KScSTe (Pmm2)

The formula and the starting structure were drawn at random, so another structure may well be more stable.

The geometry is from r2SCAN (VASP, 450 eV cutoff) under symmetry constraints. Single-point runs followed with PBE (GPAW). Values from PBEsol (VASP) and the machine-learned potential PET-OMAD-S follow a separate relaxation.

Computing times, on virtual CPUs of a shared server
Method | k-points | One run
r2SCAN (VASP) | 9×8×5 | not given
r2SCAN (GPAW) | 9×8×5 | 2.7 min on 4 CPUs
PBEsol (VASP) | 9×8×5 | not given
PBE (GPAW) | 9×8×5 | 3.1 min on 2 CPUs
SCAN (VASP) | 9×8×5 | not given
PET-OMAD-S | n/a | under 1 s on 1 CPU
One run is the wall time to compute the 4-atom cell from scratch, at fixed geometry with those k-points, plus any analysis of its bands, orbitals and charges, which differs between methods.

A machine-learned potential finds that this structure, once disturbed, distorts and gains at least 48 meV per atom. Spin-orbit coupling is left out of the properties listed below, though the crystal holds Te. The formation energy's elemental references include the S8 molecule.

The crystal is orthorhombic (Pmm2). Its primitive cell in extended XYZ format, in Å:
4
Lattice="4.2051 0 0 0 4.5775 0 0 0 7.6892" pbc="T T T"
S 2.103 0 6.255
K 2.103 2.289 4.157
Sc 0 0 7.567
Te 0 2.289 1.473

K has 2 S at 3.11 and 2 Te at 3.41 Å; Sc has 2 S at 2.48 and 2 Te at 2.79 Å.

Method | Band gap (eV) | Formation energy (eV/atom) | Volume per atom (Å³)
r2SCAN | 1.42 | −1.491 | 37.00
PBEsol | 1.09 | −1.236 | 35.93
PET-OMAD-S | n/a | −1.258 | 35.72
PBE | 1.19 | n/a | n/a

In r2SCAN the gap is indirect; the valence edge is mainly Te p; the conduction edge is mainly Sc d.

At 0 K, PET-OMAD-S finds almost no stiffness against one strain.